Relaxed point defects in NiC4O4 (Pa-3)

Each is one defect in a periodic cell, named by the atoms that it adds and removes. Nearby atoms may have rearranged, and its site needn't be the most stable one. Unless it was free, the lattice is the bulk crystal's, which may come from another functional.

One C vacancy (C31Ni8O32, charge +2), loosely relaxed in r2SCAN+rVV10:
71
Lattice="10.3817 0 0 0 10.3817 0 0 0 10.3817" pbc="T T T"
C 2.46 0.388 0.021
C 4.995 7.492 0.187
C 2.896 5.369 0.27
O 8.215 5.777 0.329
O 7.183 0.527 0.404
O 4.631 2.402 0.48
O 0.433 7.337 0.492
Ni 1.093 0.927 1.107
Ni 3.939 6.482 1.227
C 2.111 1.981 2.201
C 2.88 7.534 2.222
O 7.511 8.147 2.169
O 4.571 10.119 2.209
O 8.12 2.884 2.259
O 0.414 4.607 2.253
C 4.975 5.462 2.295
C 10.29 0.356 2.382
O 2.75 2.671 2.832
C 8.128 7.451 2.847
O 2.174 8.219 2.82
C 5.288 0.3 2.912
C 7.431 2.272 2.944
C 10.154 5.32 2.886
O 5.635 4.804 2.962
O 9.609 10.195 3.108
Ni 9.131 6.397 3.898
Ni 6.364 1.257 3.977
O 2.238 0.36 4.589
O 10.026 2.348 4.666
O 5.643 7.403 4.708
O 2.977 5.729 4.776
C 8.076 5.359 4.922
C 5.366 2.339 5.017
C 10.116 7.426 4.98
C 7.358 0.221 5.053
C 2.902 10.123 5.298
C 0.238 3.026 5.382
C 2.298 5.082 5.438
C 4.969 8.062 5.359
O 7.426 4.694 5.594
O 4.721 3.017 5.68
O 0.323 8.093 5.711
O 7.982 9.942 5.759
Ni 3.944 9.143 6.374
Ni 1.233 4.051 6.457
O 0.479 0.4 7.048
O 4.796 5.624 7.413
C 5.034 10.147 7.382
C 2.253 2.996 7.49
C 0.232 5.105 7.505
C 2.914 8.158 7.465
O 8.266 2.193 7.652
O 7.72 7.677 7.781
C 10.253 10.224 7.824
O 5.756 0.37 8.042
C 5.459 4.967 8.08
O 2.896 2.312 8.154
C 7.551 2.887 8.227
O 9.99 5.797 8.182
O 2.24 7.571 8.19
C 8.379 8.362 8.396
Ni 6.474 3.964 9.182
Ni 9.414 9.514 9.358
O 3.213 10.215 9.763
O 5.684 8.155 9.926
O 2.216 4.643 10.077
C 7.527 5.056 10.138
O 10.351 0.517 10.162
C 5.367 2.999 10.208
C 7.945 10.312 10.195
C 10.283 8.131 10.266

One C vacancy (C31Ni8O32, charge -2), relaxed in r2SCAN+rVV10:
71
Lattice="10.3817 0 0 0 10.3817 0 0 0 10.3817" pbc="T T T"
O 4.767 2.192 0.152
C 3.026 5.546 0.183
C 5.055 7.624 0.279
O 7.405 0.51 0.374
C 2.57 10.278 0.386
O 8.225 5.607 0.493
O 0.439 7.45 0.545
C 0.961 2.294 0.577
Ni 4.019 6.55 1.274
Ni 1.769 1.022 1.492
O 7.664 2.905 2.082
O 4.462 10.041 2.129
O 7.516 8.151 2.171
C 5.031 5.525 2.334
O 0.679 4.891 2.363
C 2.965 7.519 2.37
C 0.539 0.211 2.453
O 3.371 1.558 2.649
C 4.379 0.757 2.727
C 6.964 2.272 2.768
C 8.152 7.505 2.87
O 10.024 9.988 2.887
O 5.681 4.907 3.049
C 10.31 5.509 2.973
O 2.257 8.031 3.113
Ni 5.957 1.363 3.881
Ni 9.168 6.485 3.954
C 6.9 0.055 4.586
O 5.474 7.451 4.609
O 9.831 2.327 4.681
O 2.963 5.553 4.775
C 8.121 5.4 4.922
C 10.068 7.598 5.03
O 2.095 0.632 5.08
C 5.183 2.357 5.091
O 7.607 9.68 5.13
C 4.866 8.132 5.305
C 0.133 2.931 5.374
C 2.267 4.919 5.433
O 7.465 4.702 5.555
C 2.833 10.278 5.552
O 0.251 8.315 5.727
O 4.644 3.024 5.885
Ni 3.907 9.136 6.439
Ni 1.176 3.931 6.451
O 8.268 2.233 7.449
O 4.82 5.699 7.41
O 7.509 7.501 7.396
C 2.864 8.068 7.421
C 5.028 10.113 7.435
C 2.201 2.879 7.497
C 0.163 4.948 7.513
O 0.544 0.485 7.573
O 5.762 0.371 8.044
C 5.525 5.043 8.039
O 2.166 7.374 8.016
C 7.605 2.939 8.066
C 8.16 8.146 8.09
O 2.862 2.229 8.169
O 9.899 5.598 8.209
C 10.248 10.194 8.208
Ni 6.561 4.003 9.061
Ni 9.174 9.144 9.177
O 2.409 4.905 9.837
O 2.907 9.539 9.933
C 5.471 2.91 9.993
O 5.729 8.249 9.973
O 0.239 2.854 10.23
C 7.572 4.974 10.173
C 10.174 8.112 10.246
C 8.099 10.202 10.165

One C vacancy (C31Ni8O32, charge +1, atomic moments summing to 0.9 μB), loosely relaxed in r2SCAN+rVV10:
71
Lattice="10.3817 0 0 0 10.3817 0 0 0 10.3817" pbc="T T T"
C 4.907 7.333 0.174
O 7.266 0.472 0.269
C 2.803 5.233 0.34
O 4.487 2.316 0.414
O 7.989 5.743 0.513
O 0.37 7.512 0.503
Ni 3.85 6.36 1.255
Ni 1.224 1.52 1.542
O 8.208 2.795 2.155
O 0.3 4.755 2.168
C 2.829 7.471 2.233
O 4.448 10.176 2.161
C 4.912 5.378 2.319
O 7.479 8.287 2.264
C 0.129 0.482 2.568
C 2.119 2.611 2.692
C 5.22 0.341 2.818
C 7.47 2.204 2.811
O 2.178 8.197 2.841
C 10.065 5.436 2.862
C 8.086 7.569 2.923
O 5.608 4.727 2.959
O 9.904 10.165 3.227
O 2.734 3.221 3.426
Ni 6.365 1.248 3.853
Ni 9.082 6.468 3.937
O 5.538 7.337 4.549
O 2.217 0.482 4.718
O 9.867 2.421 4.79
C 7.364 0.144 4.858
C 5.452 2.343 4.945
O 2.767 5.908 4.919
C 8.04 5.424 4.963
C 10.108 7.471 5.009
C 4.914 8.022 5.225
C 2.895 10.173 5.343
C 0.14 3.052 5.496
O 7.998 9.833 5.519
O 4.859 3.029 5.648
O 7.415 4.732 5.632
C 2.152 5.188 5.568
O 0.376 8.115 5.705
Ni 3.97 9.113 6.292
Ni 1.198 4.031 6.554
C 5.133 10.1 7.234
O 0.4 0.403 7.271
C 2.332 2.931 7.392
O 4.755 5.577 7.4
O 7.474 7.383 7.444
C 2.972 8.119 7.407
O 8.259 2.326 7.633
C 0.18 4.932 7.729
O 5.892 0.343 7.828
O 3.066 2.21 7.909
C 10.126 10.168 7.985
C 5.395 4.936 8.104
O 2.331 7.491 8.126
C 8.116 8.084 8.085
C 7.508 2.933 8.255
O 9.892 5.503 8.465
Ni 9.124 9.181 9.096
Ni 6.373 3.932 9.23
O 3.585 10.016 9.637
C 2.684 0.307 9.878
O 5.615 7.936 9.884
O 1.738 0.977 10.112
C 8.001 10.206 10.051
C 5.26 2.926 10.193
O 2.155 4.441 10.191
C 10.121 8.169 10.184
C 7.359 5.023 10.261

One C vacancy (C31Ni8O32, charge -1, atomic moments summing to 0.6 μB), loosely relaxed in r2SCAN+rVV10:
71
Lattice="10.3817 0 0 0 10.3817 0 0 0 10.3817" pbc="T T T"
O 4.769 2.206 0.176
C 3.006 5.511 0.182
C 5.024 7.59 0.252
C 2.514 10.376 0.344
O 7.391 0.493 0.38
O 8.218 5.618 0.467
O 0.424 7.435 0.538
C 0.879 2.33 0.594
Ni 4.004 6.522 1.27
Ni 1.719 1.071 1.499
O 7.775 2.909 2.085
O 7.522 8.133 2.178
C 5.025 5.497 2.321
O 4.632 10.154 2.34
O 0.684 4.853 2.373
C 2.954 7.499 2.351
C 0.533 0.247 2.509
O 3.388 1.655 2.659
C 7.056 2.274 2.73
C 4.364 0.893 2.772
C 8.16 7.476 2.868
O 5.669 4.859 3.025
C 10.312 5.475 2.976
O 10.023 10.041 2.957
O 2.273 8.067 3.08
Ni 6.065 1.385 3.886
Ni 9.17 6.455 3.947
C 7.006 0.056 4.611
O 5.499 7.458 4.613
O 9.823 2.33 4.669
O 2.955 5.568 4.79
C 8.112 5.378 4.907
C 10.07 7.557 5.029
O 2.093 0.583 5.05
C 5.2 2.35 5.054
O 7.719 9.724 5.18
C 4.876 8.124 5.31
C 0.123 2.935 5.365
C 2.251 4.931 5.437
O 7.448 4.68 5.533
C 2.822 10.238 5.554
O 0.254 8.277 5.723
O 4.657 3.018 5.829
Ni 1.166 3.926 6.446
Ni 3.905 9.118 6.443
O 8.259 2.222 7.447
O 4.83 5.693 7.379
O 7.498 7.492 7.388
C 2.873 8.036 7.423
C 5.023 10.101 7.437
C 2.19 2.872 7.485
C 0.15 4.941 7.509
O 0.515 0.462 7.555
C 5.522 5.037 8.02
O 2.185 7.343 8.029
O 5.749 0.36 8.054
C 7.595 2.928 8.062
C 8.148 8.13 8.088
O 2.856 2.221 8.155
O 9.884 5.583 8.208
C 10.223 10.173 8.198
Ni 6.55 3.996 9.051
Ni 9.153 9.129 9.178
O 2.388 4.856 9.85
O 5.672 8.243 9.946
O 2.872 9.651 9.896
C 5.464 2.917 9.991
C 7.561 4.984 10.152
C 10.163 8.1 10.238
C 8.087 10.187 10.166
O 0.155 2.898 10.269

One O vacancy (C32Ni8O31, charge +2), relaxed in r2SCAN+rVV10:
71
Lattice="10.3817 0 0 0 10.3817 0 0 0 10.3817" pbc="T T T"
C 2.299 0.139 0.201
C 0.197 2.287 0.156
C 2.964 5.368 0.15
C 5.117 7.471 0.163
O 7.476 0.558 0.352
O 8.186 5.783 0.351
O 4.765 2.194 0.474
O 0.507 7.445 0.46
Ni 1.181 1.168 1.166
Ni 4.069 6.393 1.155
C 2.236 2.213 2.197
O 0.525 4.785 2.216
C 3.022 7.416 2.216
O 4.746 9.951 2.202
C 0.159 0.173 2.264
O 8.04 2.875 2.302
C 5.059 5.387 2.282
O 7.517 8.093 2.332
C 5.373 0.185 2.937
O 2.906 2.872 2.852
C 10.267 5.406 2.935
O 2.356 8.057 2.893
C 7.396 2.228 2.994
O 5.685 4.764 3.011
C 8.169 7.431 3.004
O 9.894 9.928 2.975
Ni 9.224 6.395 4.036
Ni 6.372 1.188 4.063
O 9.875 2.18 4.663
O 5.554 7.434 4.676
O 2.131 0.529 4.791
O 2.964 5.586 4.768
C 8.122 5.329 4.99
C 7.499 0.238 5.097
C 5.333 2.286 5.066
C 10.168 7.506 5.094
C 0.102 2.879 5.337
C 4.928 8.131 5.337
C 2.253 4.941 5.393
C 2.84 10.258 5.413
O 7.41 4.659 5.588
O 4.688 2.984 5.706
O 0.326 8.24 5.796
O 8.221 10.033 5.772
Ni 1.11 3.95 6.39
Ni 3.952 9.222 6.394
O 7.515 7.455 7.318
C 2.125 2.883 7.438
O 4.712 5.633 7.387
C 2.921 8.165 7.431
C 0.138 5.001 7.485
C 5.015 10.185 7.489
O 8.119 2.268 7.558
C 8.149 8.089 8.016
C 10.061 10.135 8.018
O 2.768 2.201 8.099
C 5.359 5.002 8.092
O 2.26 7.5 8.092
O 5.719 0.381 8.189
C 7.444 2.959 8.177
O 9.92 5.693 8.179
Ni 9.217 9.183 9.061
Ni 6.395 4.015 9.195
O 9.963 3.016 9.901
O 2.246 4.717 9.921
O 5.801 8.156 9.926
O 3.028 9.864 9.987
C 8.123 10.221 10.137
C 5.386 2.916 10.219
C 7.485 5.078 10.159
C 10.218 8.081 10.18

One O vacancy (C32Ni8O31, charge -2), loosely relaxed in r2SCAN+rVV10:
71
Lattice="10.3817 0 0 0 10.3817 0 0 0 10.3817" pbc="T T T"
C 4.95 7.465 0.131
C 10.265 8.122 0.08
C 2.904 5.363 0.265
O 4.839 2.235 0.374
O 8.199 5.635 0.427
O 7.297 0.475 0.488
O 0.428 7.271 0.65
Ni 1.005 1.009 1.176
Ni 3.963 6.447 1.233
C 2.157 2.09 1.86
O 4.585 10.072 2.114
O 8.099 3.02 2.239
O 0.506 4.741 2.283
C 5 5.467 2.302
C 2.95 7.517 2.271
O 7.374 8.108 2.291
C 0.044 0.15 2.36
O 2.871 2.798 2.472
C 5.257 0.335 2.781
C 7.4 2.346 2.848
C 10.21 5.411 2.919
C 8.094 7.47 2.918
O 5.667 4.852 3.01
O 2.333 8.18 2.974
O 9.805 9.987 3.195
Ni 6.318 1.319 3.853
Ni 9.157 6.45 3.946
O 9.876 2.26 4.712
C 7.349 0.233 4.838
O 2.866 5.642 4.844
O 5.545 7.472 4.759
O 2.179 0.57 4.928
C 5.326 2.348 4.918
C 8.127 5.423 4.973
C 10.179 7.529 4.956
C 0.162 2.87 5.418
C 4.898 8.139 5.439
C 2.217 4.942 5.487
O 8.002 9.933 5.488
C 2.845 10.246 5.543
O 4.699 3.003 5.627
O 7.454 4.751 5.622
O 0.451 8.195 5.624
Ni 1.197 3.872 6.488
Ni 3.898 9.16 6.504
O 8.008 2.138 7.241
O 4.845 5.627 7.387
O 8.153 7.885 7.416
C 2.259 2.838 7.507
C 2.863 8.067 7.509
C 0.165 4.857 7.586
C 4.951 10.143 7.58
C 7.511 2.842 7.998
C 5.526 4.969 8.042
O 2.228 7.269 8.037
O 2.982 2.218 8.148
C 8.763 8.589 8.114
O 5.639 0.392 8.247
O 9.91 5.523 8.267
Ni 6.546 3.931 9.068
C 0.571 0.468 9.54
Ni 9.442 9.38 9.543
O 9.86 2.688 9.564
O 5.604 8.088 9.804
O 2.721 9.637 9.78
C 0.109 1.742 10.002
O 2.254 4.663 10.012
C 5.51 2.895 10.102
C 7.596 4.945 10.118
C 1.768 10.339 10.055
C 8.159 10.279 10.352

One O vacancy (C32Ni8O31, charge +1, atomic moments summing to 0.6 μB), loosely relaxed in r2SCAN+rVV10:
71
Lattice="10.3817 0 0 0 10.3817 0 0 0 10.3817" pbc="T T T"
C 2.303 0.156 0.235
C 0.242 2.301 0.185
C 2.966 5.394 0.22
C 5.047 7.467 0.214
O 8.166 5.742 0.318
O 7.463 0.533 0.361
O 0.46 7.45 0.413
O 4.796 2.233 0.464
Ni 1.224 1.204 1.211
Ni 3.99 6.455 1.242
O 8.117 2.96 2.241
O 0.512 4.837 2.245
O 7.507 8.181 2.213
O 4.748 9.977 2.232
C 0.178 0.226 2.285
C 2.258 2.242 2.256
C 5.021 5.432 2.301
C 2.955 7.488 2.278
C 5.411 0.233 2.92
C 7.47 2.304 2.928
O 2.92 2.899 2.922
C 10.223 5.474 2.924
C 8.132 7.514 2.909
O 5.667 4.781 2.99
O 2.281 8.131 2.95
O 9.901 9.984 2.991
Ni 6.446 1.256 3.968
Ni 9.141 6.47 3.959
O 9.936 2.238 4.686
O 5.535 7.453 4.677
O 2.153 0.492 4.847
O 2.94 5.598 4.805
C 8.104 5.378 4.942
C 7.491 0.257 5.012
C 5.411 2.289 5.017
C 10.087 7.522 5.054
C 0.182 2.893 5.39
C 4.89 8.106 5.367
C 2.272 4.931 5.457
C 2.838 10.2 5.475
O 7.447 4.674 5.565
O 4.747 2.94 5.689
O 8.158 10.005 5.707
O 0.276 8.21 5.781
Ni 1.198 3.902 6.471
Ni 3.899 9.134 6.461
O 7.426 7.414 7.323
O 4.722 5.581 7.399
O 8.204 2.181 7.536
C 2.194 2.826 7.507
C 0.188 4.974 7.487
C 2.877 8.088 7.5
C 4.992 10.108 7.497
C 9.997 10.117 7.936
C 8.072 8.058 7.999
C 7.519 2.883 8.137
C 5.399 4.936 8.064
O 9.933 5.688 8.127
O 5.716 0.322 8.163
O 2.823 2.12 8.159
O 2.206 7.436 8.167
Ni 9.167 9.182 8.988
Ni 6.462 3.94 9.117
O 10.007 3.027 9.926
O 5.748 8.107 9.943
O 2.293 4.71 9.971
O 3.016 9.868 10.017
C 7.493 5.025 10.102
C 10.172 8.08 10.13
C 8.093 10.211 10.113
C 5.44 2.91 10.18

One O vacancy (C32Ni8O31, charge -1, atomic moments summing to 0.6 μB), relaxed in r2SCAN+rVV10:
71
Lattice="10.3817 0 0 0 10.3817 0 0 0 10.3817" pbc="T T T"
C 4.97 7.453 0.135
C 10.25 8.067 0.093
C 2.909 5.363 0.254
O 4.804 2.221 0.356
O 8.178 5.629 0.426
O 7.252 0.421 0.488
O 0.414 7.212 0.65
Ni 1.042 1.02 1.216
Ni 3.963 6.443 1.228
C 2.186 2.16 1.877
O 4.581 10.055 2.137
O 8.085 2.993 2.208
O 0.473 4.693 2.314
C 5.006 5.464 2.297
C 2.948 7.503 2.268
O 7.38 8.092 2.287
C 0.061 0.126 2.404
O 2.893 2.869 2.467
C 5.254 0.321 2.801
C 7.387 2.337 2.839
C 10.185 5.379 2.944
C 8.089 7.452 2.924
O 5.677 4.849 2.999
O 2.318 8.163 2.965
O 9.83 9.955 3.218
Ni 6.308 1.322 3.857
Ni 9.146 6.436 3.961
O 9.872 2.276 4.705
O 5.566 7.484 4.715
O 2.882 5.658 4.82
C 7.34 0.253 4.857
O 2.193 0.57 4.889
C 5.322 2.365 4.918
C 8.101 5.418 4.99
C 10.171 7.512 4.968
C 0.159 2.895 5.403
C 4.914 8.142 5.397
C 2.23 4.962 5.462
O 8.003 9.954 5.499
C 2.857 10.244 5.504
O 4.7 3.027 5.623
O 7.424 4.751 5.636
O 0.439 8.195 5.623
Ni 1.2 3.896 6.464
Ni 3.901 9.153 6.468
O 8.056 2.163 7.304
O 4.825 5.655 7.384
O 8.163 7.9 7.411
C 2.252 2.853 7.477
C 2.871 8.053 7.454
C 4.953 10.131 7.549
C 0.175 4.896 7.553
C 7.488 2.862 8.014
C 5.491 4.987 8.042
O 2.23 7.303 8.042
O 2.951 2.208 8.121
C 8.769 8.588 8.119
O 5.643 0.376 8.216
O 9.913 5.55 8.239
Ni 6.508 3.939 9.07
C 0.564 0.432 9.59
Ni 9.438 9.354 9.578
O 9.962 2.713 9.652
O 5.631 8.069 9.809
O 2.779 9.721 9.871
C 0.165 1.712 9.95
O 2.254 4.659 10.009
C 5.47 2.894 10.092
C 7.553 4.956 10.12
C 1.799 10.38 10.058
C 8.122 10.228 10.372

One interstitial Ni atom (C32Ni9O32, charge +2), loosely relaxed in r2SCAN+rVV10:
73
Lattice="10.3817 0 0 0 10.3817 0 0 0 10.3817" pbc="T T T"
C 5.163 2.682 0.088
C 2.134 0.081 0.239
O 7.473 0.459 0.172
C 0.231 2.252 0.189
O 4.025 2.468 0.158
C 7.607 4.762 0.153
C 2.9 5.48 0.164
C 5.002 7.546 0.167
O 0.425 7.378 0.443
O 8.264 5.565 0.632
Ni 6.535 1.807 1.194
Ni 3.971 6.498 1.199
Ni 1.114 1.138 1.278
O 4.607 10.165 1.99
O 0.701 4.916 2.206
C 2.938 7.54 2.243
C 0.069 0.128 2.331
C 2.14 2.163 2.342
C 5.008 5.518 2.279
C 5.358 0.581 2.354
O 7.655 7.864 2.42
O 8.595 3.232 2.546
C 7.636 2.595 2.653
O 2.273 8.185 2.921
O 2.806 2.838 2.99
O 5.711 4.929 2.974
C 0.049 5.407 3.006
O 9.797 9.863 3.021
C 8.305 7.239 3.122
Ni 6.381 1.557 3.539
Ni 9.373 6.255 4.213
C 7.306 0.46 4.642
C 5.293 2.422 4.699
O 5.748 7.515 4.676
O 2.243 0.505 4.822
O 9.935 2.043 4.843
O 3.117 5.737 4.832
C 8.168 5.252 5.128
C 10.24 7.546 5.148
C 0.126 2.895 5.347
C 2.283 5.149 5.349
C 5.067 8.151 5.347
O 7.828 10.135 5.371
C 2.927 10.188 5.424
O 4.666 2.953 5.492
O 7.375 4.637 5.68
O 0.389 8.401 5.692
Ni 1.053 4.165 6.247
Ni 3.999 9.133 6.403
C 2.141 3.132 7.265
O 7.451 7.399 7.33
O 0.541 0.528 7.436
C 2.985 8.019 7.381
O 8.099 2.158 7.545
C 0.069 5.04 7.494
C 4.951 10.158 7.52
O 2.841 2.473 7.88
O 4.886 5.228 7.879
O 2.327 7.304 7.994
C 8.16 8.041 7.96
C 10.282 10.165 8.024
O 5.547 0.442 8.244
O 9.828 5.538 8.315
C 7.523 2.661 8.395
C 5.512 4.59 8.59
Ni 9.22 9.078 9
Ni 6.555 3.569 9.652
O 10.091 2.977 9.846
O 2.214 4.845 9.881
O 5.683 8.212 9.907
O 2.773 9.805 9.93
C 8.165 10.119 9.954
C 10.216 8.014 10.079

One interstitial Ni atom (C32Ni9O32, charge -2), loosely relaxed in r2SCAN+rVV10:
73
Lattice="10.3817 0 0 0 10.3817 0 0 0 10.3817" pbc="T T T"
C 7.253 4.935 0.025
C 2.313 0.236 0.064
C 0.398 2.486 0.073
C 2.892 4.976 0.165
C 4.849 7.362 0.184
O 7.592 0.529 0.524
O 0.317 7.354 0.516
O 7.977 5.643 0.59
Ni 4.191 3.898 0.913
Ni 1.511 1.49 1.021
Ni 3.923 6.294 1.233
C 2.914 2.648 1.764
C 5.082 5.28 2.195
C 0.577 0.646 2.252
O 8.203 2.957 2.305
C 2.821 7.201 2.254
O 7.49 8.239 2.272
O 4.605 9.974 2.317
O 0.495 4.782 2.357
O 10.265 0.011 2.937
C 5.312 0.266 2.917
C 7.479 2.302 2.907
O 3.357 2.746 2.887
C 8.115 7.536 2.929
O 2.179 7.887 2.938
O 5.88 4.959 2.993
C 10.181 5.447 2.978
Ni 6.419 1.266 3.929
Ni 9.123 6.496 3.992
O 5.543 7.414 4.585
O 9.798 2.278 4.849
C 7.476 0.205 4.895
O 2.279 0.662 4.902
O 2.994 5.638 4.863
C 5.437 2.332 4.991
C 8.083 5.459 5.022
C 10.139 7.578 4.984
C 4.867 8.047 5.264
C 0.109 2.954 5.467
C 2.251 5.007 5.47
O 8.163 9.903 5.516
C 2.904 10.259 5.458
O 0.394 8.297 5.614
O 4.821 3.005 5.686
O 7.447 4.776 5.69
Ni 3.904 9.077 6.361
Ni 1.153 4.003 6.463
O 0.459 0.438 7.443
O 7.372 7.525 7.437
C 2.823 8.058 7.372
C 5.103 9.939 7.373
C 2.226 2.954 7.455
C 0.085 4.999 7.51
O 4.643 5.54 7.557
O 7.892 2.241 7.731
O 5.949 0.078 7.945
O 2.939 2.253 8.015
O 2.11 7.404 7.986
O 9.737 5.623 8.139
C 8.057 8.15 8.116
C 10.185 10.156 8.114
C 5.206 4.89 8.333
C 7.202 2.83 8.45
Ni 9.142 9.134 9.146
Ni 6.196 3.903 9.428
O 1.954 4.931 9.827
O 9.932 3.021 9.866
O 5.478 8.078 9.903
O 2.698 9.696 9.853
O 4.86 1.392 10.154
C 10.115 8.05 10.198
C 8.181 10.213 10.213
C 4.928 2.566 10.306

One interstitial Ni atom (C32Ni9O32, charge -4), loosely relaxed in r2SCAN+rVV10:
73
Lattice="10.3817 0 0 0 10.3817 0 0 0 10.3817" pbc="T T T"
C 2.547 0.357 0.038
C 0.422 2.463 0.05
C 2.854 5.001 0.117
C 4.885 7.272 0.112
O 5.277 1.323 0.316
C 5.126 2.51 0.299
O 8.03 5.623 0.451
O 7.954 0.602 0.599
O 0.329 7.491 0.673
Ni 4.154 3.884 0.841
Ni 1.535 1.461 0.979
Ni 3.907 6.28 1.186
C 2.823 2.81 1.85
C 0.625 0.555 2.191
C 4.975 4.965 2.161
O 7.339 8.122 2.171
O 8.068 3.124 2.328
O 0.418 4.849 2.265
C 2.854 7.097 2.315
O 4.449 9.827 2.522
C 7.298 2.414 2.802
C 5.211 0.211 2.912
C 10.113 5.492 2.92
C 8.02 7.506 2.863
O 10.33 10.278 2.882
O 2.76 3.022 3.037
O 2.183 7.724 3.047
O 5.733 4.922 3.081
Ni 6.318 1.299 3.86
Ni 9.059 6.513 3.955
O 9.878 2.344 4.638
O 5.573 7.456 4.584
C 7.434 0.302 4.815
O 2.306 0.639 4.883
C 5.325 2.334 4.928
O 3.094 5.604 4.893
C 8.022 5.447 4.964
C 10.093 7.558 4.982
C 0.155 2.97 5.342
C 4.883 8.051 5.286
C 2.307 4.991 5.459
O 8.149 10.036 5.454
C 2.897 10.222 5.463
O 7.4 4.721 5.604
O 4.697 2.953 5.669
O 0.404 8.164 5.677
Ni 1.152 4.004 6.409
Ni 3.908 9.062 6.386
O 0.52 0.478 7.365
C 0.096 5.014 7.447
O 7.417 7.57 7.413
C 5.052 9.94 7.449
C 2.212 2.999 7.475
C 2.876 8.071 7.504
O 7.83 2.177 7.623
O 4.383 5.396 7.625
C 10.293 10.156 8.043
O 5.845 0.097 8.083
O 2.933 2.382 8.121
O 9.801 5.658 8.117
C 8.125 8.177 8.087
O 2.328 7.506 8.341
C 7.139 2.762 8.36
C 5.061 4.787 8.352
Ni 9.259 9.142 9.095
Ni 6.204 3.877 9.35
O 9.966 2.987 9.808
O 1.887 5.023 9.804
O 5.507 7.948 9.764
O 3.062 9.925 9.765
C 10.192 8.087 10.224
C 8.41 10.263 10.215
C 7.278 4.9 10.315

One interstitial Ni atom (C32Ni9O32, charge +1, atomic moments summing to 1 μB), loosely relaxed in r2SCAN+rVV10:
73
Lattice="10.3817 0 0 0 10.3817 0 0 0 10.3817" pbc="T T T"
C 5.142 2.718 0.035
C 7.578 4.754 0.07
O 7.547 0.509 0.222
C 0.235 2.287 0.2
O 4.008 2.543 0.206
C 2.863 5.488 0.238
C 4.967 7.541 0.177
C 2.156 0.121 0.263
O 0.426 7.36 0.429
O 8.232 5.576 0.521
Ni 6.561 1.92 1.178
Ni 3.947 6.517 1.237
Ni 1.14 1.192 1.287
O 4.648 10.196 2.019
O 7.448 8.117 2.217
C 0.054 0.209 2.317
C 4.996 5.516 2.28
C 2.914 7.555 2.283
C 5.415 0.574 2.429
C 2.171 2.204 2.36
O 0.73 5.003 2.382
O 8.675 3.244 2.562
C 7.753 2.582 2.777
O 5.694 4.885 2.943
C 8.102 7.474 2.912
O 2.844 2.858 3.022
C 10.34 5.58 3.006
O 2.246 8.205 2.954
O 9.741 9.974 2.993
Ni 6.488 1.526 3.542
Ni 9.156 6.499 3.992
C 7.341 0.35 4.62
C 5.456 2.461 4.697
O 5.631 7.448 4.653
O 2.24 0.468 4.794
O 2.979 5.718 4.844
O 9.949 2.127 4.859
C 8.166 5.385 4.985
C 10.096 7.604 5.038
C 4.989 8.098 5.347
C 0.23 2.857 5.449
C 2.285 5.03 5.449
O 7.831 10.022 5.368
C 2.912 10.166 5.425
O 4.852 3 5.502
O 7.541 4.662 5.625
O 0.341 8.307 5.696
Ni 1.249 3.949 6.438
Ni 3.967 9.109 6.418
O 0.569 0.393 7.421
C 2.331 2.9 7.407
O 7.417 7.364 7.353
C 2.934 8.023 7.406
O 8.091 2.107 7.536
C 0.173 4.923 7.49
C 4.967 10.108 7.513
O 4.845 5.251 7.82
O 3.037 2.205 7.989
O 2.271 7.33 8.037
C 8.127 8.005 7.983
C 10.269 10.073 8.017
O 5.601 0.367 8.228
O 9.841 5.528 8.157
C 7.504 2.635 8.363
C 5.486 4.607 8.514
Ni 9.178 9.048 9.02
Ni 6.516 3.575 9.576
O 10.053 2.991 9.868
O 5.637 8.191 9.887
O 2.171 4.83 9.984
O 2.789 9.829 9.962
C 8.183 10.123 9.999
C 10.186 7.987 10.081

One interstitial Ni atom (C32Ni9O32, charge -3, atomic moments summing to 0.6 μB), loosely relaxed in r2SCAN+rVV10:
73
Lattice="10.3817 0 0 0 10.3817 0 0 0 10.3817" pbc="T T T"
C 2.591 0.389 0.022
C 0.491 2.473 0.057
C 2.841 5.082 0.065
C 4.878 7.282 0.175
C 5.159 2.548 0.285
O 5.375 1.376 0.35
O 7.978 5.639 0.448
O 0.36 7.39 0.559
O 8.013 0.58 0.7
Ni 4.099 3.867 0.857
Ni 1.614 1.49 0.987
Ni 3.89 6.27 1.203
C 2.889 2.786 1.936
C 0.699 0.553 2.157
O 0.375 4.808 2.223
C 4.944 4.931 2.165
O 7.419 8.217 2.199
O 8.042 3.05 2.279
C 2.849 7.121 2.304
O 4.528 9.847 2.468
O 0.019 10.258 2.823
C 7.339 2.367 2.872
C 10.09 5.455 2.89
C 8.044 7.53 2.873
C 5.248 0.208 2.959
O 2.198 7.779 3.02
O 2.826 2.939 3.131
O 5.71 4.832 3.07
Ni 6.343 1.283 3.92
Ni 9.052 6.492 3.938
O 5.532 7.419 4.582
O 9.868 2.279 4.671
C 7.444 0.269 4.878
O 2.247 0.567 4.875
O 3.023 5.645 4.907
C 5.345 2.331 4.98
C 8.009 5.445 4.959
C 10.082 7.531 4.963
C 0.142 2.94 5.345
C 4.886 8.046 5.293
C 2.253 5.005 5.465
O 8.156 9.986 5.493
C 2.914 10.218 5.456
O 7.378 4.761 5.631
O 0.354 8.193 5.639
O 4.734 2.98 5.702
Ni 1.12 3.986 6.411
Ni 3.93 9.081 6.393
O 0.526 0.437 7.389
C 2.195 2.976 7.444
C 0.029 4.976 7.432
O 7.409 7.59 7.423
C 2.832 8.11 7.432
C 5.085 9.959 7.449
O 7.83 2.255 7.641
O 4.399 5.466 7.622
O 2.928 2.326 8.04
O 5.865 0.116 8.091
O 9.691 5.61 8.063
O 2.095 7.534 8.092
C 8.096 8.198 8.116
C 10.271 10.149 8.075
C 7.118 2.827 8.363
C 5.052 4.835 8.351
Ni 9.237 9.144 9.125
Ni 6.147 3.892 9.36
O 1.932 5.091 9.683
O 3.103 9.956 9.748
O 10.036 3.012 9.832
O 5.528 7.969 9.87
C 10.186 8.049 10.187
C 7.22 4.926 10.311
C 8.434 10.256 10.285
